Relaxed surfaces of Ti2Hf3Si3B (P63/mcm)

Miller indices refer to the conventional cell with roughly a = 7.8 Å, c = 5.3 Å. A slab's termination, or an adsorbate's site, needn't be the most stable one. Unless it was free, the lattice is the bulk crystal's, which may come from another functional.

A (10-10) slab (8 B, 24 Hf, 24 Si and 16 Ti atoms), relaxed in r2SCAN:
72
Lattice="7.8159 0 0 0 10.5888 0 0 0 27.215" pbc="T T F"
Si 6.111 1.324 7.541
Si 1.715 3.971 7.542
Si 6.111 6.618 7.541
Si 1.715 9.265 7.542
Ti 3.91 0.007 8.091
Ti 3.91 2.64 8.091
Ti 3.91 5.301 8.091
Ti 3.91 7.935 8.091
Hf 0.974 1.324 8.479
Hf 6.838 3.971 8.478
Hf 0.974 6.618 8.479
Hf 6.838 9.265 8.478
B 0 -0.001 10.167
B 0 2.648 10.167
B 0 5.293 10.167
B 0 7.943 10.167
Si 3.11 1.324 10.257
Hf 5.868 1.324 10.267
Hf 1.947 3.971 10.266
Si 4.704 3.971 10.255
Si 3.11 6.618 10.257
Hf 5.868 6.618 10.267
Hf 1.947 9.265 10.266
Si 4.704 9.265 10.255
Hf 0.948 1.324 11.886
Hf 6.866 3.971 11.888
Hf 0.948 6.618 11.886
Hf 6.866 9.265 11.888
Ti 3.907 0.002 12.479
Ti 3.907 2.645 12.479
Ti 3.907 5.297 12.479
Ti 3.907 7.939 12.479
Si 6.235 1.324 12.961
Si 1.578 3.971 12.961
Si 6.235 6.618 12.961
Si 1.578 9.265 12.961
Si 2.327 1.324 14.254
Si 5.486 3.971 14.254
Si 2.327 6.618 14.254
Si 5.486 9.265 14.254
Ti 7.815 0.002 14.736
Ti 7.815 2.645 14.736
Ti 7.815 5.297 14.736
Ti 7.815 7.939 14.736
Hf 4.856 1.324 15.329
Hf 2.958 3.971 15.327
Hf 4.856 6.618 15.329
Hf 2.958 9.265 15.327
Hf 1.96 1.324 16.948
Hf 5.855 3.971 16.949
Hf 1.96 6.618 16.948
Hf 5.855 9.265 16.949
B 3.908 -0.001 17.048
Si 7.018 1.324 16.958
B 3.908 2.648 17.048
Si 0.796 3.971 16.96
B 3.908 5.293 17.048
Si 7.018 6.618 16.958
B 3.908 7.943 17.048
Si 0.796 9.265 16.96
Hf 4.882 1.324 18.736
Hf 2.93 3.971 18.737
Hf 4.882 6.618 18.736
Hf 2.93 9.265 18.737
Ti 0.002 0.007 19.124
Ti 0.002 2.64 19.124
Ti 0.002 5.301 19.124
Ti 0.002 7.935 19.124
Si 2.203 1.324 19.674
Si 5.623 3.971 19.673
Si 2.203 6.618 19.674
Si 5.623 9.265 19.673

A (0001) slab (4 B, 12 Hf, 12 Si and 8 Ti atoms, net moment 3.4 μB), relaxed in r2SCAN with the first 15 atoms held:
36
Lattice="7.8159 0 0 -3.908 6.7688 0 0 0 25.5888" pbc="T T F"
Si 3.144 0 11.471
Hf 5.87 0 11.471
Hf 0.973 1.686 11.471
Si -1.572 2.723 11.471
Si 2.336 4.046 11.471
Hf -2.935 5.083 11.471
B 0 0 12.794
Ti 3.908 2.256 12.794
Ti 0 4.513 12.794
Hf 1.946 0 14.118
Si 4.672 0 14.118
Hf -0.973 1.686 14.118
Si 1.572 2.723 14.118
Si -2.336 4.046 14.118
Hf 2.935 5.083 14.118
Ti 3.908 2.256 7.601
Ti 0 4.513 7.601
Si 4.699 0 8.764
Si 1.559 2.7 8.764
Si -2.349 4.069 8.764
Hf 1.97 0 8.912
Hf -0.985 1.706 8.912
Hf 2.923 5.063 8.912
B 0 0 10.058
Ti 3.908 2.256 10.101
Ti 0 4.513 10.101
B 0 0 15.547
Ti 3.908 2.256 15.559
Ti 0 4.513 15.559
Si 3.149 0 16.607
Si -1.575 2.727 16.607
Si 2.333 4.042 16.607
Hf 5.847 0 16.721
Hf 0.985 1.706 16.721
Hf -2.923 5.063 16.721
B 0 0 17.755

A (20-21) slab (8 B, 24 Hf, 24 Si and 16 Ti atoms, net moment 0.5 μB), relaxed in r2SCAN with the first 26 atoms held:
72
Lattice="7.8159 0 0 3.908 12.5674 0 0 0 26.4007" pbc="T T F"
Si 6.244 4.109 11.22
Ti 3.908 5.476 11.54
Hf 2.935 0.608 11.783
Hf 6.843 6.899 11.772
Si 3.144 10.037 11.777
Hf 5.87 10.037 11.777
Ti 7.816 2.03 12.015
Si 2.336 3.397 12.335
B 7.816 11.152 12.49
Si 9.388 6.34 12.646
Ti 3.908 7.706 12.966
Hf 4.881 2.838 13.209
Hf 8.789 9.129 13.198
Si 4.672 12.267 13.203
Hf 9.762 12.267 13.203
Ti 7.816 4.261 13.441
Si 5.48 5.627 13.76
B 3.908 0.815 13.916
Si 6.244 8.57 14.072
Ti 3.908 9.937 14.391
Hf 1.962 1.93 14.629
Si 7.052 1.93 14.629
Hf 2.935 5.069 14.635
Hf 6.843 11.36 14.623
Ti 7.816 6.491 14.867
Si 10.152 7.858 15.186
Hf 1.961 3.426 7.646
Si 4.583 3.266 7.711
Hf 8.812 6.524 7.668
Ti 3.87 7.708 7.926
B 7.812 4.462 7.965
Si 9.529 9.149 8.041
Ti 3.863 0.918 8.69
Si 10.139 12.458 8.66
Hf 6.862 2.525 8.909
Hf 5.91 5.565 8.946
Hf 6.861 8.789 8.922
Si 3.163 5.446 8.963
Ti 3.892 10.078 9.211
Si 6.186 11.456 9.476
B 7.794 6.796 9.647
Si 1.567 1.937 9.798
Ti 3.905 3.182 10.175
Hf 8.774 10.899 10.318
Hf 8.761 4.711 10.353
Si 4.723 7.818 10.39
Hf 9.802 7.788 10.404
Ti 3.971 12.385 10.584
Si 5.507 1.098 10.84
B 7.816 8.871 11.023
B 3.897 3.032 15.332
Si 9.42 10.847 15.576
Ti 3.994 12.118 15.854
Si 8.582 4.136 16
Hf 5.831 4.187 16.02
Hf 4.897 7.291 16.034
Hf 4.883 1.041 16.092
Ti 7.862 8.777 16.272
Si 5.482 9.964 16.556
Si 2.276 0.554 16.935
B 3.856 5.379 16.901
Ti 7.787 1.879 17.198
Hf 2.952 3.242 17.427
Hf 9.65 6.363 17.4
Hf 2.994 9.361 17.438
Si 7 6.48 17.472
Ti 7.718 11.103 17.614
Si 10.124 11.982 17.761
B 3.839 7.158 18.072
Si 5.593 2.776 18.363
Ti 7.755 4.213 18.494
Hf 4.976 5.347 18.812
